Relaxed structures: P63/mmc MoSe2(0001) on Pnnm InS(010)

7 cells of MoSe2(0001) on 4 of InS(010), with [1-540] along [100]; the film is strained by +4.3% and +2.5% in the plane and −1.7% along its normal. The learned potential PET-MAD placed the film on the substrate, for up to three pairs of terminations. DFT then relaxed up to 6 Å on each side of the interface, with the rest of the substrate held and the rest of the film rigid, and the same atoms of each slab alone.

The interface (40 In, 28 Mo, 40 S and 56 Se atoms), relaxed in r2SCAN+rVV10:
164
Lattice="0 8.9754 0 -7.9088 -4.4877 0 0 0 64.8" pbc="T T F"
S -5.947 -2.648 6.688
S -5.947 1.839 6.688
S -1.993 1.839 6.688
S -1.993 6.327 6.688
In -3.974 0.786 7.672
In -0.019 0.785 7.672
In -3.974 5.273 7.672
In -0.019 5.273 7.672
In -7.908 -0.563 10.099
In -3.953 -0.563 10.099
In -7.908 3.924 10.099
In -3.953 3.924 10.099
S -5.932 -2.159 10.435
S -5.932 2.329 10.435
S -1.977 2.329 10.435
S -1.977 6.816 10.435
S -3.954 0.085 12.531
S 0 0.085 12.531
S -3.954 4.572 12.531
S 0 4.572 12.531
In -5.932 -2.804 12.892
In -5.932 1.684 12.892
In -1.977 1.684 12.892
In -1.977 6.171 12.892
In -5.932 -1.684 15.442
In -5.932 2.804 15.442
In -1.977 2.804 15.442
In -1.977 7.292 15.442
S -3.954 -0.085 15.803
S -3.954 4.403 15.803
S 0 4.403 15.803
S 0 8.891 15.803
S -5.932 -2.328 17.881
S -5.932 2.159 17.881
S -1.977 2.159 17.881
S -1.977 6.647 17.881
In -3.954 0.56 18.242
In 0 0.56 18.242
In -3.954 5.048 18.242
In 0 5.048 18.242
In -3.954 -0.56 20.792
In -3.954 3.928 20.792
In 0 3.928 20.792
In 0 8.415 20.792
S -5.932 -2.159 21.153
S -5.932 2.328 21.153
S -1.977 2.328 21.153
S -1.977 6.816 21.153
S -3.954 0.085 23.231
S 0 0.085 23.231
S -3.954 4.572 23.231
S 0 4.572 23.231
In -5.932 -2.804 23.592
In -5.932 1.684 23.592
In -1.977 1.684 23.592
In -1.977 6.171 23.592
In -5.932 -1.684 26.142
In -5.932 2.804 26.142
In -1.977 2.804 26.142
In -1.977 7.292 26.142
S -3.954 -0.085 26.503
S -3.954 4.403 26.503
S 0 4.403 26.503
S 0 8.891 26.503
S -5.933 -2.325 28.598
S -5.934 2.163 28.593
S -1.977 2.167 28.595
S -1.98 6.646 28.598
In -3.952 0.567 28.933
In -0.001 0.565 28.936
In -3.958 5.046 28.939
In 0 5.047 28.936
In -3.962 -0.826 31.323
In -3.982 3.632 31.328
In -0.009 3.659 31.334
In -0.025 8.121 31.318
S -5.933 -1.836 32.343
S -5.964 2.578 32.303
S -1.991 2.612 32.313
S -1.998 7.119 32.343
Se -7.095 -2.641 35.508
Se -3.701 -1.992 35.506
Se -5.95 0.566 35.498
Se -2.567 1.199 35.502
Se -4.809 3.788 35.506
Se -1.425 4.426 35.503
Se -0.294 7.629 35.506
Mo -5.579 -1.359 37.122
Mo -2.183 -0.721 37.123
Mo -7.826 1.209 37.122
Mo -4.442 1.847 37.117
Mo -1.06 2.488 37.12
Mo -6.698 4.413 37.126
Mo -3.307 5.058 37.126
Se -7.088 -2.634 38.744
Se -3.695 -1.991 38.745
Se -5.948 0.572 38.742
Se -2.565 1.21 38.741
Se -4.815 3.776 38.743
Se -1.427 4.419 38.743
Se -0.299 7.623 38.745
Se -5.563 -1.369 41.947
Se -2.173 -0.728 41.947
Se -7.822 1.195 41.947
Se -4.433 1.836 41.947
Se -1.043 2.477 41.947
Se -6.693 4.401 41.947
Se -3.303 5.042 41.947
Mo -7.071 -2.648 43.572
Mo -3.682 -2.007 43.572
Mo -5.941 0.558 43.572
Mo -2.552 1.199 43.572
Mo -4.811 3.763 43.572
Mo -1.422 4.404 43.572
Mo -0.292 7.61 43.572
Se -5.563 -1.369 45.197
Se -2.174 -0.728 45.197
Se -7.823 1.195 45.197
Se -4.434 1.836 45.197
Se -1.044 2.477 45.197
Se -6.693 4.401 45.197
Se -3.304 5.042 45.197
Se -7.076 -2.65 48.401
Se -3.686 -2.009 48.401
Se -5.946 0.555 48.401
Se -2.557 1.196 48.401
Se -4.816 3.761 48.401
Se -1.427 4.402 48.401
Se -0.297 7.607 48.401
Mo -5.568 -1.372 50.026
Mo -2.179 -0.73 50.026
Mo -7.828 1.193 50.026
Mo -4.438 1.834 50.026
Mo -1.049 2.475 50.026
Mo -6.698 4.398 50.026
Mo -3.308 5.039 50.026
Se -7.077 -2.65 51.65
Se -3.688 -2.009 51.65
Se -5.947 0.556 51.65
Se -2.558 1.197 51.65
Se -4.817 3.761 51.65
Se -1.428 4.402 51.65
Se -0.298 7.608 51.65
Se -5.558 -1.383 54.874
Se -2.169 -0.742 54.874
Se -7.818 1.182 54.874
Se -4.428 1.823 54.874
Se -1.039 2.464 54.874
Se -6.688 4.387 54.874
Se -3.298 5.028 54.874
Mo -7.066 -2.661 56.488
Mo -3.676 -2.02 56.488
Mo -5.936 0.544 56.488
Mo -2.547 1.185 56.488
Mo -4.806 3.75 56.488
Mo -1.417 4.391 56.488
Mo -0.287 7.596 56.488
Se -5.556 -1.384 58.109
Se -2.166 -0.743 58.109
Se -7.815 1.18 58.109
Se -4.426 1.821 58.109
Se -1.036 2.462 58.109
Se -6.686 4.386 58.109
Se -3.296 5.027 58.109

The strained slab of P63/mmc MoSe2(0001) alone (28 Mo and 56 Se atoms), relaxed in r2SCAN+rVV10:
84
Lattice="0 8.9754 0 -7.9088 -4.4877 0 0 0 35.84" pbc="T T F"
Se -7.078 -2.624 6.612
Se -3.688 -1.983 6.612
Se -5.948 0.582 6.612
Se -2.559 1.223 6.612
Se -4.818 3.787 6.612
Se -1.429 4.428 6.612
Se -0.299 7.634 6.612
Mo -5.569 -1.347 8.231
Mo -2.18 -0.706 8.231
Mo -7.829 1.217 8.231
Mo -4.439 1.858 8.231
Mo -1.05 2.499 8.231
Mo -6.699 4.423 8.231
Mo -3.309 5.064 8.231
Se -7.078 -2.624 9.852
Se -3.688 -1.983 9.852
Se -5.948 0.582 9.852
Se -2.558 1.223 9.852
Se -4.818 3.787 9.852
Se -1.429 4.428 9.852
Se -0.299 7.634 9.852
Se -5.563 -1.363 13.069
Se -2.174 -0.722 13.069
Se -7.823 1.201 13.069
Se -4.434 1.842 13.069
Se -1.044 2.483 13.069
Se -6.693 4.407 13.069
Se -3.304 5.048 13.069
Mo -7.072 -2.642 14.694
Mo -3.682 -2.001 14.694
Mo -5.942 0.564 14.694
Mo -2.552 1.205 14.694
Mo -4.812 3.769 14.694
Mo -1.423 4.41 14.694
Mo -0.293 7.616 14.694
Se -5.564 -1.363 16.319
Se -2.174 -0.722 16.319
Se -7.824 1.201 16.319
Se -4.434 1.842 16.319
Se -1.045 2.483 16.319
Se -6.694 4.407 16.319
Se -3.304 5.048 16.319
Se -7.077 -2.644 19.523
Se -3.687 -2.003 19.523
Se -5.947 0.561 19.523
Se -2.557 1.202 19.523
Se -4.817 3.767 19.523
Se -1.427 4.408 19.523
Se -0.298 7.613 19.523
Mo -5.569 -1.366 21.148
Mo -2.179 -0.725 21.148
Mo -7.828 1.199 21.148
Mo -4.439 1.84 21.148
Mo -1.049 2.481 21.148
Mo -6.698 4.404 21.148
Mo -3.309 5.045 21.148
Se -7.078 -2.644 22.772
Se -3.688 -2.003 22.772
Se -5.948 0.562 22.772
Se -2.558 1.203 22.772
Se -4.818 3.767 22.772
Se -1.429 4.408 22.772
Se -0.299 7.614 22.772
Se -5.559 -1.377 25.996
Se -2.169 -0.736 25.996
Se -7.818 1.187 25.996
Se -4.429 1.829 25.996
Se -1.039 2.47 25.996
Se -6.689 4.393 25.996
Se -3.299 5.034 25.996
Mo -7.067 -2.655 27.61
Mo -3.677 -2.014 27.61
Mo -5.937 0.55 27.61
Mo -2.547 1.191 27.61
Mo -4.807 3.756 27.61
Mo -1.417 4.397 27.61
Mo -0.288 7.602 27.61
Se -5.556 -1.378 29.231
Se -2.167 -0.737 29.231
Se -7.816 1.186 29.231
Se -4.427 1.827 29.231
Se -1.037 2.468 29.231
Se -6.686 4.391 29.231
Se -3.297 5.033 29.231
